Relaxed structures: amorphous SiO2/HfO2 with an oxide layer of 50% B and 50% Eu

Each slab has the added oxide between SiO2 below and HfO2 above. Learned potentials melted, quenched and relaxed it. DFT then relaxed only its middle, for up to 12 steps.

A slab (B4Eu4Hf24O108Si24), relaxed in r2SCAN:
164
Lattice="10.5 0 0 0 10.5 0 0 0 29" pbc="T T F"
O 2.996 5.014 5.08
O 5.246 6.572 5.42
O 5.366 3.873 5.481
Si 4.455 5.193 5.783
O 0.257 4.085 6.044
O 7.318 8.254 6.015
Si 1.819 4.564 6.147
O 7.016 1.911 6.219
O 10.146 8.079 6.369
Si 5.887 7.631 6.505
O 3.101 0.407 6.601
Si 5.922 2.995 6.741
O 2.465 3.141 6.668
O 1.563 6.036 6.811
O 4.772 8.794 6.758
Si 8.675 8.676 6.853
O 8.685 10.321 6.902
Si 0.922 7.451 7.25
O 2.119 8.527 7.187
Si 8.118 1.306 7.253
Si 3.167 1.871 7.349
Si 3.418 9.474 7.334
O 9.255 2.443 7.364
O 4.248 5.209 7.441
O 4.739 2.2 7.497
Si 10.026 3.853 7.497
O 6.521 4.073 7.832
O 9.201 5.213 7.898
O 6.17 6.789 7.878
O 8.483 7.932 8.278
Si 5.619 5.339 8.351
O 7.323 1.287 8.668
O 0.644 3.569 8.651
O 0.328 7.123 8.743
O 2.486 1.594 8.804
Si 9.276 6.598 8.797
O 3.622 9.763 8.937
Si 3.118 0.487 9.828
O 5.27 5.372 9.905
Si 7.94 1.575 10.139
O 9.586 1.878 10.053
Si 0.268 3.01 10.204
O 8.791 6.474 10.321
O 4.436 0.981 10.656
O 7.115 2.892 10.668
O 1.988 0.077 10.931
O 1.591 2.558 11.026
O 7.789 0.372 11.148
O 10.044 4.046 11.286
Si 4.807 5.557 11.438
O 3.222 5.215 11.615
Si 8.673 7.088 11.822
O 7.364 8.057 11.949
O 5.005 7.073 11.964
Si 1.823 1.284 12.075
Si 4.703 0.731 12.245
Si 6.568 3.116 12.171
O 5.685 4.471 12.283
O 9.857 8.023 12.401
Eu 9.446 10.247 12.386
O 5.214 9.704 12.529
Si 9.254 4.242 12.677
O 8.611 5.721 12.704
Si 5.906 8.23 12.671
O 5.768 1.844 12.771
O 3.249 1.16 12.914
O 0.532 1.146 12.968
Si 2.345 5.287 12.971
O 7.936 3.319 13.058
O 1.17 6.326 13.123
O 1.876 3.822 13.475
O 10.061 3.966 14.089
O 3.547 5.745 14.067
O 6.115 7.885 14.241
O 8.644 10.129 14.334
B 0.884 3.559 14.422
Hf 0.127 7.464 14.452
O 1.481 9.007 14.498
O 8.672 7.179 14.87
B 3.473 5.904 15.328
Si 7.182 7.414 15.388
O 1.168 2.994 15.58
O 7.507 1.9 15.694
B 1.103 9.575 15.672
B 6.159 1.463 15.79
O 6.059 0.087 15.855
Eu 8.122 4.136 15.88
O 0.595 6.196 15.889
O 6.693 5.97 15.982
O 5.152 2.307 16.104
O 10.366 9.05 16.131
Hf 8.199 10.42 16.13
Eu 2.798 1.93 16.564
O 3.512 5.976 16.553
O 7.176 8.559 16.598
O 1.733 10.384 16.585
O 9.341 4.528 17.662
O 9.444 0.336 17.782
O 6.896 3.88 17.783
Hf 0.255 6.008 17.814
Eu 5.409 5.731 17.885
Hf 5.7 9.549 17.9
O 4.343 0.646 18.014
O 4.207 3.802 18.011
O 4.548 7.921 17.988
O 6.957 0.751 18.094
O 9.501 7.656 18.085
Hf 0.278 9.284 18.221
O 1.562 7.561 18.311
Hf 5.697 2.376 18.417
O 2.155 2.16 18.753
O 1.501 4.881 18.78
O 6.999 9.045 19.304
Hf 8.328 4.186 19.439
O 7.1 5.95 19.403
Hf 8.437 0.833 19.532
Hf 2.952 3.972 19.535
Hf 3.171 7.83 19.458
O 1.835 9.665 19.485
Hf 3.11 0.642 19.629
Hf 8.255 7.558 19.621
O 7.1 2.499 19.856
O 3.982 5.926 19.868
O 9.58 2.437 19.958
O 9.606 5.851 20.017
O 4.369 9.463 20.024
O 9.6 9.482 19.995
O 4.394 2.343 20.087
O 8.416 0.683 21.644
O 8.416 4.16 21.645
O 3.178 7.671 21.65
O 8.429 7.671 21.64
O 3.165 0.683 21.655
O 3.166 4.161 21.653
O 5.694 0.673 21.849
O 5.695 4.167 21.849
O 0.456 7.67 21.841
O 5.705 7.671 21.837
O 0.446 0.673 21.85
O 0.446 4.167 21.851
Hf 4.577 2.42 22.141
Hf 9.829 2.419 22.134
Hf 4.59 5.919 22.131
Hf 9.842 5.918 22.127
Hf 4.589 9.421 22.133
Hf 9.842 9.42 22.125
Hf 1.919 0.671 23.241
Hf 7.173 0.672 23.233
Hf 1.921 4.166 23.24
Hf 7.173 4.166 23.233
Hf 1.927 7.668 23.234
Hf 7.179 7.669 23.225
O 3.215 2.422 23.622
O 8.466 2.421 23.613
O 3.224 5.919 23.604
O 8.474 5.918 23.596
O 3.223 9.422 23.605
O 8.474 9.423 23.594
O 0.772 2.419 23.663
O 6.024 2.421 23.662
O 0.782 5.923 23.658
O 6.034 5.924 23.654
O 0.782 9.416 23.657
O 6.035 9.418 23.655

A slab (B4Eu4Hf24O108Si24), relaxed in r2SCAN:
164
Lattice="10.5 0 0 0 10.5 0 0 0 29" pbc="T T F"
O 10.183 8.895 5.149
O 0.717 1.18 5.372
O 9.416 6.224 5.42
O 10.373 3.712 5.498
O 7.665 4.291 5.769
Si 0.645 10.102 5.844
O 4.187 0.811 5.867
O 5.076 3.48 5.912
Si 9.2 7.764 5.915
O 2.51 2.918 6.049
O 7.568 8.087 5.968
O 2.205 9.547 6
Si 9.216 4.729 6.074
Si 0.905 2.618 6.175
O 4.89 8.663 6.322
Si 3.995 2.358 6.441
Si 6.223 4.49 6.517
O 5.842 6.102 6.479
Si 3.746 9.859 6.54
Si 6.169 7.696 6.777
O 10.27 10.38 7.177
O 9.73 7.758 7.45
O 9.373 4.705 7.704
O 0.59 2.769 7.795
O 6.368 3.982 8.045
O 4.166 2.169 8.061
Si 9.988 9.17 8.191
O 3.679 10.112 8.16
O 6.127 0.39 8.342
O 6.428 7.874 8.401
Si 10.389 3.931 8.716
Si 4.596 0.791 8.823
O 0.977 9.071 8.811
O 8.571 9.499 8.868
Si 6.911 9.435 9.021
O 0.971 4.872 9.392
Si 5.951 4.652 9.468
O 5.056 5.998 9.456
O 9.45 3.25 9.884
O 3.236 7.936 9.943
Si 1.689 8.467 10.173
O 4.997 3.619 10.261
O 7.323 4.793 10.346
O 4.625 1.042 10.417
Si 4.029 6.637 10.529
O 0.821 7.163 10.645
O 6.503 9.369 10.556
Si 1.306 5.625 10.773
O 7.102 2.251 10.95
Si 8.177 3.497 10.86
O 2.901 5.561 10.93
Si 5.466 2.297 11.025
O 1.714 9.487 11.427
O 4.884 6.976 11.909
O 0.621 4.929 12.042
O 8.743 3.8 12.357
O 4.99 2.407 12.546
Eu 6.208 8.869 12.609
O 0.393 2.45 12.981
Si 10.232 3.944 12.966
Si 1.726 9.642 13.064
B 1.664 2.017 13.158
O 2.69 2.984 13.154
B 4.903 6.257 13.176
O 2.052 0.74 13.3
B 3.991 2.564 13.427
O 8.102 9.255 13.438
O 4.002 5.345 13.466
O 0.251 9.368 13.649
O 2.856 8.832 13.861
O 5.928 6.718 14.001
O 5.249 10.379 13.969
Si 9.366 8.885 14.318
O 10.307 4.566 14.456
O 9.428 7.25 14.494
O 6.969 1.967 14.605
O 4.304 2.268 14.72
Si 5.582 1.196 14.827
Eu 2.529 4.707 14.962
Eu 3.895 9.446 15.75
O 7.847 4.774 15.78
Hf 9.61 5.904 15.817
O 1.735 2.89 15.917
O 1.212 6.399 15.861
O 9.224 9.472 15.858
Hf 6.21 6.352 16.044
O 9.603 2.205 16.117
Hf 7.807 2.839 16.103
O 4.481 5.098 16.102
O 5.452 0.668 16.351
O 5.255 7.943 16.409
Si 0.466 2.723 16.832
O 8.045 7.09 16.832
O 1.826 8.91 16.895
Si 1.521 7.324 17.146
B 4.61 4.749 17.431
O 0.003 4.243 17.482
Hf 8.604 8.871 17.595
O 6.948 2.412 17.834
O 5.875 5.135 17.897
O 2.803 6.739 17.921
O 3.614 0.279 18.022
O 0.698 1.562 18.003
O 0.053 7.156 17.976
O 3.604 4.136 18.115
O 6.957 9.847 18.243
Hf 5.504 0.951 18.409
Hf 1.797 10.281 18.5
O 10.216 9.727 18.737
O 9.12 3.021 19.52
Hf 10.427 4.56 19.5
Eu 6.935 3.958 19.584
O 8.473 8.132 19.634
O 5.055 2.577 19.653
O 5.098 7.986 19.669
O 1.903 8.577 19.713
Hf 10.044 1.291 19.806
Hf 3.406 7.108 19.756
Hf 10.468 7.878 19.931
O 1.434 3.39 20.02
Hf 3.429 3.605 20.024
Hf 6.681 9.031 20.112
O 5.378 0.089 20.241
O 8.747 5.496 20.23
O 1.396 0.58 20.32
O 4.535 5.364 20.3
O 1.274 6.074 20.251
O 8.422 0.35 20.375
O 3.239 1.863 21.897
O 6.738 1.861 21.898
O 10.244 1.865 21.899
O 3.237 7.113 21.896
O 6.741 7.109 21.893
O 10.249 7.115 21.896
O 3.235 4.585 22.094
O 6.737 4.583 22.09
O 10.238 4.586 22.09
O 3.24 9.836 22.097
O 6.738 9.833 22.091
O 10.241 9.836 22.096
Hf 4.988 0.449 22.382
Hf 8.488 0.448 22.383
Hf 1.489 0.451 22.383
Hf 1.487 5.702 22.38
Hf 4.986 5.697 22.376
Hf 8.487 5.698 22.378
Hf 3.234 3.113 23.483
Hf 6.735 3.111 23.482
Hf 10.238 3.115 23.483
Hf 3.239 8.361 23.482
Hf 6.738 8.359 23.48
Hf 10.241 8.364 23.484
O 4.989 7.064 23.849
O 8.489 7.066 23.849
O 1.488 1.821 23.855
O 4.986 1.816 23.855
O 8.484 1.816 23.854
O 1.484 4.263 23.909
O 4.987 4.257 23.904
O 8.486 4.259 23.905
O 1.488 7.069 23.856
O 1.49 9.511 23.913
O 4.99 9.506 23.907
O 8.487 9.508 23.908

A slab (B4Eu4Hf24O108Si24), relaxed in r2SCAN:
164
Lattice="10.5 0 0 0 10.5 0 0 0 29" pbc="T T F"
O 1.71 0.561 5.27
O 2.025 3.406 5.397
O 9.518 6.581 5.65
O 8.828 3.955 5.709
O 2.77 6.049 5.66
O 10.242 9.147 5.744
O 4.935 7.755 5.773
O 2.35 8.626 5.778
Si 1.447 2 5.991
O 10.325 1.927 6.114
Si 1.227 9.735 6.113
O 7.623 1.511 6.218
Si 3.375 7.465 6.228
O 7.717 8.217 6.324
Si 2.111 4.739 6.374
Si 9.323 7.994 6.432
Si 8.882 2.516 6.486
Si 9.522 5.212 6.492
Si 6.15 8.318 6.744
O 5.924 9.937 6.837
O 0.576 4.932 6.872
Si 6.875 0.625 7.385
O 2.175 1.933 7.448
O 3.033 4.495 7.669
O 1.116 10.161 7.703
O 8.635 5.38 7.86
O 3.365 7.484 7.854
O 9.944 7.774 7.938
O 8.842 2.826 8.083
O 5.944 7.46 8.124
O 8.086 10.448 8.23
O 5.98 1.523 8.377
Si 1.67 0.915 8.6
Si 8.258 4.146 8.835
Si 4.543 7.228 8.943
O 6.67 3.954 9.058
O 0.169 1.309 9.2
Si 3.45 4.437 9.199
Si 9.297 0.367 9.391
O 4.259 3.087 9.358
Si 5.791 2.652 9.548
Si 10.07 7.922 9.531
O 4.313 5.76 9.576
O 2.729 0.612 9.724
O 9.975 9.48 9.834
O 2.215 4.22 10.233
O 9.106 4.257 10.179
O 0.91 7.161 10.177
O 4.596 8.287 10.167
O 8.558 0.941 10.71
O 9.139 7.25 10.75
O 5.941 2.311 11.094
Si 2.815 0.574 11.316
Si 0.015 6.771 11.544
Si 9.655 3.847 11.623
O 4.285 10.461 11.644
O 0.511 2.937 11.696
Si 2.02 3.484 11.652
Si 4.603 8.818 11.678
O 2.929 2.101 11.913
O 1.693 10.158 12.012
O 10.313 5.279 12.123
Si 8.53 1.268 12.306
O 8.521 2.936 12.347
O 3.325 8.171 12.445
O 6.022 8.681 12.441
O 0.7 7.679 12.742
O 2.457 4.55 12.779
O 7.074 0.627 12.895
Si 1.889 8.808 12.92
Eu 5.193 1.916 13.116
O 9.55 0.681 13.373
Si 6.488 9.707 13.649
B 3.295 4.695 13.855
O 8.754 5.541 14.109
O 4.093 3.628 14.211
O 5.047 10.278 14.193
O 6.446 6.143 14.339
O 1.978 9.116 14.502
O 3.315 5.833 14.591
B 9.752 4.774 14.669
O 7.544 9.309 14.746
O 9.695 3.412 14.789
B 7.582 5.586 14.814
O 6.183 2.3 15.316
O 0.35 5.31 15.348
Eu 8.823 0.526 15.465
O 3.165 1.348 15.505
Eu 1.763 7.107 15.623
Hf 5.13 6.354 15.811
Hf 3.703 9.966 15.814
O 3.98 7.94 15.925
O 7.62 5.083 16.106
Hf 4.047 2.987 16.191
Hf 0.354 3.42 16.441
O 0.22 1.456 16.48
B 6.645 2.256 16.589
O 4.703 4.749 16.774
O 2.239 3.622 16.999
O 5.229 10.353 16.952
O 7.923 2.062 17.059
O 2.185 9.598 17.431
O 6.207 6.845 17.513
O 9.359 9.905 17.524
O 5.59 2.335 17.558
O 2.143 6.766 17.69
O 9.264 7.143 17.763
Hf 7.953 5.717 17.932
Hf 0.582 0.2 18.023
O 9.823 4.087 18.015
Hf 5.591 0.217 18.806
Hf 8.82 2.628 19.117
O 7.38 4.128 19.116
Eu 2.055 4.949 19.052
Hf 2.221 8.143 19.145
Hf 9.013 8.499 19.114
O 7.034 9.269 19.087
Hf 5.617 7.7 19.244
O 4.282 9.223 19.195
O 0.075 1.597 19.422
Hf 5.496 3.264 19.409
O 0.448 9.243 19.44
O 4.022 4.34 19.552
O 4.328 1.524 19.672
O 7.243 1.495 19.669
O 3.815 6.824 19.719
O 7.504 6.822 19.706
O 0.75 6.667 19.785
O 2.186 2.777 21.323
O 5.686 2.784 21.328
O 9.179 2.781 21.317
O 2.194 8.026 21.318
O 5.701 8.032 21.322
O 9.184 8.027 21.313
O 2.193 0.25 21.51
O 5.691 0.254 21.517
O 9.187 0.253 21.507
O 2.191 5.498 21.518
O 5.69 5.505 21.525
O 9.189 5.499 21.514
Hf 0.438 1.366 21.796
Hf 3.941 1.369 21.808
Hf 7.438 1.373 21.802
Hf 0.44 6.612 21.8
Hf 3.941 6.617 21.807
Hf 7.443 6.62 21.804
Hf 2.186 4.027 22.91
Hf 5.688 4.034 22.914
Hf 9.186 4.028 22.906
Hf 2.192 9.28 22.901
Hf 5.696 9.282 22.906
Hf 9.191 9.281 22.896
O 0.431 2.732 23.271
O 3.933 2.735 23.284
O 7.439 2.739 23.28
O 0.438 5.175 23.334
O 3.935 5.178 23.338
O 7.44 5.183 23.335
O 0.44 7.984 23.266
O 3.946 7.985 23.277
O 7.45 7.988 23.279
O 0.442 10.426 23.321
O 3.941 10.426 23.33
O 7.444 10.432 23.328

A slab (B4Eu4Hf24O108Si24), relaxed in r2SCAN:
164
Lattice="10.5 0 0 0 10.5 0 0 0 29" pbc="T T F"
O 8.546 9.016 5.196
O 9.991 1.163 5.393
O 8.214 6.169 5.426
O 1.482 3.083 5.821
O 9.409 3.753 5.838
Si 9.007 10.452 5.947
O 6.736 4.058 6.021
Si 7.879 7.685 5.959
O 2.165 5.665 6.105
O 6.249 7.796 6.114
O 7.59 0.715 6.164
Si 10.462 2.546 6.182
Si 8.198 4.75 6.268
O 4.088 3.887 6.442
O 3.49 7.952 6.408
Si 2.477 4.132 6.589
O 5.176 10.099 6.63
Si 4.969 8.501 6.853
Si 2.273 7.023 7.003
Si 5.566 3.624 7.07
O 0.841 7.789 7.052
Si 6.334 0.602 7.183
O 9.816 9.944 7.272
O 5.664 2.043 7.383
O 8.616 7.689 7.397
O 10.492 2.224 7.764
Si 10.016 8.405 7.773
O 8.33 4.993 7.885
O 2.137 4.033 8.174
O 4.992 8.235 8.441
O 6.987 0.029 8.547
O 5.89 4.426 8.469
O 2.608 6.528 8.528
Si 7.31 4.896 9.149
O 1.036 0.239 9.32
Si 0.227 1.64 9.282
O 10.44 8.382 9.328
Si 2.522 5.139 9.35
Si 4.228 8.686 9.816
O 2.636 8.79 9.813
O 7.002 6.226 9.987
Si 1.103 9.285 10.034
Si 6.516 10.156 10.036
O 9.31 1.424 10.066
O 4.894 10.141 10.143
O 3.889 4.948 10.202
O 1.086 2.589 10.262
O 7.8 3.854 10.273
O 7.193 8.731 10.355
O 1.376 5.088 10.531
Si 6.476 7.416 10.925
O 4.86 7.649 10.898
O 7.094 0.642 11.14
Si 1.363 3.693 11.399
Si 8.568 1.167 11.476
O 0.769 9.171 11.595
O 5.605 3.705 11.785
Si 7.21 3.762 11.786
Si 4.197 4.598 11.793
O 2.917 3.509 12.043
O 8.068 2.475 12.346
O 9.48 0.386 12.54
O 6.887 7.202 12.472
O 0.456 3.575 12.707
O 7.81 4.814 12.85
O 4.274 5.759 12.859
Si 0.402 10.097 12.879
O 9.579 6.742 13.019
O 1.571 0.634 13.097
Si 8.071 6.395 13.3
Eu 2.195 2.422 14.101
O 0.134 9.089 14.128
Eu 9.27 3.144 14.271
Eu 0.914 6.472 14.325
O 5.467 9.57 14.302
Eu 5.128 7.424 14.486
O 7.475 6.499 14.816
O 2.355 4.594 14.854
O 10.062 5.006 15.167
O 8.201 9.494 15.28
O 0.32 2.116 15.397
O 2.857 7.494 15.365
Si 9.743 9.097 15.549
O 6.946 1.721 15.839
O 3.633 2.168 15.908
O 7.888 3.906 15.875
Hf 6.435 10.189 15.864
O 9.921 7.503 15.989
Hf 8.713 5.808 16.349
B 7.233 2.856 16.507
Hf 3.25 4.276 16.537
O 5.154 4.993 16.53
O 5.612 8.313 16.518
O 10.434 10.133 16.543
B 2.787 7.415 16.712
B 3.547 1.132 16.816
O 2.314 0.676 17.313
Hf 0.376 1.465 17.255
O 4.566 0.439 17.422
O 1.729 3.273 17.45
O 2.679 6.142 17.364
O 2.835 8.382 17.684
O 7.434 6.709 17.844
O 6.992 3.162 17.863
O 7.11 9.921 17.898
O 8.987 1.499 17.962
O 9.323 5.045 18.228
Hf 5.722 4.689 18.368
Hf 6.087 8.224 18.395
O 4.02 3.761 18.592
O 4.985 6.457 19.009
Hf 3.204 10.218 19.002
O 10.328 7.637 19.124
O 10.443 10.027 19.168
O 0.124 2.76 19.258
Hf 8.691 3.18 19.264
Hf 3.11 6.954 19.317
B 0.471 8.798 19.345
Hf 8.429 10.467 19.265
Hf 2.101 3.328 19.385
Hf 8.682 6.581 19.45
O 4.528 8.859 19.519
O 2.445 1.407 19.879
O 7.383 4.93 19.913
O 2.078 5.282 19.93
O 7.63 8.438 19.875
O 1.825 8.704 19.863
O 7.574 1.593 20.005
O 3.413 3.316 21.552
O 8.663 3.317 21.559
O 3.415 6.814 21.55
O 8.666 6.813 21.558
O 3.414 10.312 21.55
O 8.666 10.314 21.559
O 0.885 3.318 21.747
O 0.888 6.818 21.749
O 0.887 10.319 21.75
O 6.139 10.321 21.75
O 6.138 3.32 21.75
O 6.139 6.82 21.752
Hf 2.001 1.57 22.035
Hf 7.253 1.57 22.042
Hf 2.002 5.068 22.035
Hf 7.253 5.069 22.044
Hf 2.003 8.568 22.035
Hf 7.254 8.57 22.043
Hf 4.666 3.318 23.136
Hf 9.918 3.318 23.141
Hf 4.666 6.818 23.137
Hf 9.918 6.818 23.141
Hf 4.666 10.318 23.135
Hf 9.918 10.318 23.142
O 3.371 1.567 23.506
O 8.623 1.57 23.515
O 3.373 5.07 23.507
O 8.624 5.07 23.517
O 3.373 8.566 23.508
O 8.625 8.566 23.516
O 0.564 1.569 23.563
O 5.812 1.569 23.563
O 0.566 5.067 23.562
O 5.813 5.068 23.564
O 0.565 8.569 23.562
O 5.813 8.571 23.563

A slab (B4Eu4Hf24O108Si24), relaxed in r2SCAN:
164
Lattice="10.5 0 0 0 10.5 0 0 0 29" pbc="T T F"
O 1.194 2.421 5.166
O 9.444 0.815 5.526
O 1.853 4.984 5.549
O 3.773 2.955 5.592
O 1.628 7.661 5.644
O 5.391 8.342 5.8
O 7.312 9.922 5.825
O 5.031 0.62 5.94
Si 2.246 3.444 5.884
O 3.962 6.274 5.87
O 1.341 10.381 5.945
Si 0.433 1.247 5.988
O 9.752 8.802 6.115
Si 2.404 6.354 6.239
O 6.418 5.698 6.371
Si 0.856 8.887 6.383
Si 5.823 9.786 6.414
Si 8.786 10.09 6.378
Si 4.861 2.137 6.499
O 6.269 3.005 6.511
Si 5.295 6.881 6.514
Si 6.443 4.4 7.363
O 0.125 1.775 7.492
O 2.088 3.343 7.483
O 2.34 6.485 7.868
O 4.353 1.982 8.05
O 1.108 8.76 7.98
O 5.719 9.681 8.043
O 8.699 10.322 7.993
O 5.27 7.155 8.116
O 5.158 4.375 8.359
O 7.704 4.504 8.394
Si 0.986 2.712 8.472
Si 1.553 7.498 8.882
Si 5.941 8.342 8.971
Si 4.33 3.209 9.084
O 0.121 3.906 9.119
O 7.503 8.17 9.295
Si 8.641 9.499 9.407
O 1.669 1.736 9.559
O 0.541 6.479 9.578
O 3.075 4.026 9.827
Si 7.83 4.306 10.025
O 2.519 8.074 10.066
O 9.811 8.651 10.09
Si 0.073 5.108 10.209
O 5.047 8.686 10.275
O 8.174 2.845 10.475
O 4.733 2.523 10.559
O 8.985 5.391 10.577
O 6.461 4.9 10.718
O 8.012 10.245 10.69
Si 3.566 8.971 10.902
O 3.043 0.016 10.964
Si 1.787 1.04 11.013
Si 3.553 3.409 11.274
O 0.936 4.77 11.541
O 0.449 0.556 11.629
Eu 8.379 7.964 11.683
Eu 8.911 1.417 11.958
O 2.303 2.532 11.962
Si 5.729 5.097 12.131
O 4.224 4.472 12.263
O 5.653 6.673 12.331
O 3.824 8.547 12.469
Si 1.017 3.699 12.78
O 6.6 8.902 12.873
O 10.192 2.918 12.98
Si 5.25 8.062 13.065
O 6.608 4.508 13.336
O 6.931 1.954 13.386
O 8.977 7.492 13.82
O 8.346 0.134 13.912
O 1.847 4.281 14
B 7.21 0.811 14.135
Si 6.595 3.26 14.337
O 5.178 7.877 14.708
O 5.049 2.9 14.95
B 9.314 6.782 14.963
O 6.3 0.388 15.085
Eu 7.47 8.864 15.109
O 10.391 6.023 15.172
O 7.59 3.319 15.531
B 4.408 3.934 15.671
O 5.071 5.115 15.708
Hf 1.433 5.003 15.847
O 8.394 6.986 16.02
O 2.703 6.569 16.153
O 0.219 3.312 16.287
O 3.208 3.7 16.276
Hf 4.56 6.877 16.31
O 3.297 0.517 16.509
Hf 5.067 1.173 16.493
O 9.672 1.35 16.945
B 0.314 2.147 16.942
O 8.16 9.58 17.172
Eu 8.432 3.644 17.49
O 5.925 7.767 17.595
O 5.115 2.728 17.745
Si 8.647 0.425 17.893
O 1.34 1.862 17.881
O 1.575 4.77 17.939
O 6.953 5.272 18.025
Hf 8.039 7.029 18.019
O 1.326 9.192 17.953
O 5.27 10.494 18.097
O 7.468 1.542 18.151
O 9.499 5.652 18.22
Hf 3.077 3.369 18.372
Hf 2.857 10.349 18.398
O 4.057 4.981 18.966
O 9.564 0.225 19.249
O 9.075 8.058 19.276
O 3.746 8.807 19.314
O 3.662 1.62 19.38
O 9.693 3.333 19.424
Hf 5.637 8.826 19.439
Hf 5.745 1.625 19.504
Hf 0.426 5.13 19.501
Hf 5.83 5.167 19.634
Hf 0.351 8.758 19.588
Hf 0.318 1.776 19.741
O 6.615 7.03 20.029
O 1.531 0.034 20.135
O 1.686 3.429 20.11
O 6.606 3.404 20.116
O 1.188 6.949 20.071
O 6.628 10.431 20.182
O 0.288 1.727 21.758
O 5.537 1.726 21.759
O 0.286 5.229 21.756
O 5.536 5.229 21.758
O 0.287 8.729 21.756
O 5.536 8.726 21.757
O 2.815 1.72 21.954
O 8.065 1.721 21.955
O 2.815 5.219 21.953
O 8.065 5.219 21.956
O 2.815 8.72 21.953
O 8.065 8.72 21.953
Hf 1.702 3.47 22.242
Hf 6.952 3.471 22.243
Hf 1.703 6.97 22.24
Hf 6.952 6.97 22.242
Hf 1.702 10.47 22.242
Hf 6.952 10.469 22.241
Hf 4.288 1.719 23.344
Hf 9.539 1.72 23.343
Hf 4.287 5.219 23.343
Hf 9.539 5.22 23.342
Hf 4.288 8.718 23.342
Hf 9.538 8.72 23.342
O 0.334 3.475 23.712
O 5.583 3.474 23.715
O 0.334 6.975 23.713
O 5.583 6.974 23.715
O 0.334 10.475 23.715
O 5.584 10.472 23.714
O 3.142 3.469 23.768
O 8.393 3.47 23.77
O 3.143 6.968 23.766
O 8.393 6.97 23.767
O 3.143 10.469 23.768
O 8.393 10.47 23.766

A slab (B4Eu4Hf24O108Si24), relaxed in r2SCAN:
164
Lattice="10.5 0 0 0 10.5 0 0 0 29" pbc="T T F"
O 4.05 3.231 5.199
O 6.595 4.036 5.272
O 1.349 4.02 5.452
O 7.47 6.649 5.463
O 6.12 1.372 5.609
O 5.039 7.69 5.618
O 3.249 5.728 5.682
Si 5.555 2.891 5.784
O 6.96 9.418 5.819
Si 2.902 4.169 5.932
O 9.084 4.483 5.871
Si 7.578 5.099 6.036
Si 6.583 7.89 6.099
O 8.576 0.774 6.291
Si 0.034 3.964 6.436
Si 3.808 7.034 6.446
Si 7.029 0.372 6.545
O 2.605 8.134 6.556
O 0.008 2.388 6.824
O 0.534 10.145 6.788
Si 9.966 0.881 7.101
O 5.448 2.96 7.391
Si 1.488 8.949 7.442
O 2.979 3.756 7.523
O 0.316 5.029 7.628
O 6.995 5.216 7.572
O 6.71 7.757 7.723
O 4.504 6.445 7.82
O 0.514 7.755 7.998
O 6.599 0.377 8.17
Si 4.164 3.02 8.348
Si 6.077 6.374 8.29
O 2.411 9.719 8.528
O 9.461 0.794 8.63
Si 0.559 6.25 8.639
O 3.743 1.508 8.756
O 1.288 1.613 9.277
Si 2.548 0.607 9.362
O 1.907 6.064 9.544
O 9.782 6.354 9.637
Si 6.26 10.22 9.649
O 4.635 3.78 9.725
O 4.869 9.327 9.732
Si 10.245 1.631 9.792
O 6.147 5.946 9.798
O 9.556 3.108 9.967
O 7.412 9.17 10.145
Si 5.809 4.546 10.54
O 7.131 3.642 10.742
O 2.802 10.483 10.84
O 6.116 0.755 10.95
Si 3.852 9.238 11.032
Si 2.169 6.473 11.103
Si 8.671 3.714 11.223
Si 9.729 6.58 11.237
O 3.185 7.744 11.177
O 10.339 0.989 11.28
Si 7.513 8.508 11.629
O 9.015 5.22 11.742
O 0.737 6.817 11.779
O 6.515 7.262 11.835
O 8.987 7.894 11.78
O 1.095 3.279 11.942
O 5.394 5.109 12.006
O 2.63 5.197 12.035
O 4.654 9.602 12.389
Si 5.908 0.182 12.518
Si 0.031 2.079 12.493
O 9.052 2.812 12.524
B 5.765 6.35 12.513
B 1.844 4.173 12.655
O 7.191 9.647 12.755
O 5.692 1.184 13.743
O 5.328 6.611 13.746
O 0.503 1.534 13.888
O 1.925 4.135 14.012
Eu 3.507 5.662 14.74
O 3.39 7.754 15.217
Eu 5.925 7.837 15.515
Eu 0.853 2.768 15.587
O 4.6 9.67 15.719
O 10.389 7.037 15.813
B 3.378 8.988 15.774
Eu 5.084 1.346 15.899
O 7.908 6.211 15.982
O 8.069 8.778 16.071
O 5.201 5.662 16.215
O 2.972 2.271 16.331
O 9.386 2.382 16.439
O 1.833 5.651 16.432
Si 8.907 7.426 16.385
O 2.335 9.479 16.513
B 0.924 6.669 16.638
O 6.515 3.101 16.816
Hf 6.8 5.042 17.18
O 6.588 0.491 17.73
Hf 8.105 2.163 17.813
O 6.181 7.885 17.816
O 1.016 7.198 17.908
O 8.99 7.591 18.03
O 9.079 0.299 18.148
O 3.978 0.59 18.155
Hf 2.735 2.336 18.297
O 3.814 4.102 18.255
O 8.538 4.158 18.256
O 3.503 7.524 18.344
Hf 7.669 9.289 18.259
O 1.175 3.674 18.411
Hf 2.577 9.48 18.469
Hf 2.485 5.701 18.553
O 1.436 0.835 18.688
O 6.161 5.549 19.052
Hf 5.136 7.547 19.517
Hf 5.347 0.586 19.626
O 6.366 2.373 19.584
Hf 10.047 4.178 19.592
Hf 10.279 7.425 19.637
Hf 10.293 0.316 19.677
O 1.009 9.095 19.69
Hf 5.146 3.973 19.758
O 6.37 9.339 19.831
O 1.024 5.75 19.898
O 9.389 2.238 19.971
O 3.798 2.275 20.135
O 9.008 9.17 20.099
O 3.879 9.337 20.09
O 3.859 5.782 20.171
O 9.039 5.855 20.192
O 4.993 0.53 21.767
O 10.242 0.531 21.761
O 4.991 4.026 21.768
O 10.24 4.028 21.763
O 4.988 7.525 21.762
O 10.238 7.526 21.756
O 2.463 0.53 21.961
O 7.71 0.526 21.958
O 2.461 4.027 21.962
O 7.71 4.025 21.961
O 2.457 7.528 21.951
O 7.708 7.526 21.95
Hf 8.826 2.276 22.245
Hf 3.574 5.779 22.246
Hf 8.824 5.777 22.24
Hf 3.574 9.276 22.243
Hf 8.824 9.276 22.238
Hf 3.577 2.279 22.252
Hf 0.988 0.526 23.349
Hf 0.985 7.527 23.343
Hf 6.237 7.524 23.346
Hf 6.239 0.524 23.352
Hf 0.986 4.027 23.351
Hf 6.238 4.026 23.353
O 4.94 2.28 23.732
O 10.189 2.279 23.723
O 4.939 5.78 23.723
O 10.187 5.782 23.719
O 4.941 9.275 23.718
O 10.19 9.278 23.713
O 2.131 2.278 23.776
O 7.383 2.274 23.772
O 2.13 5.78 23.77
O 7.382 5.778 23.767
O 2.132 9.274 23.768
O 7.384 9.273 23.768
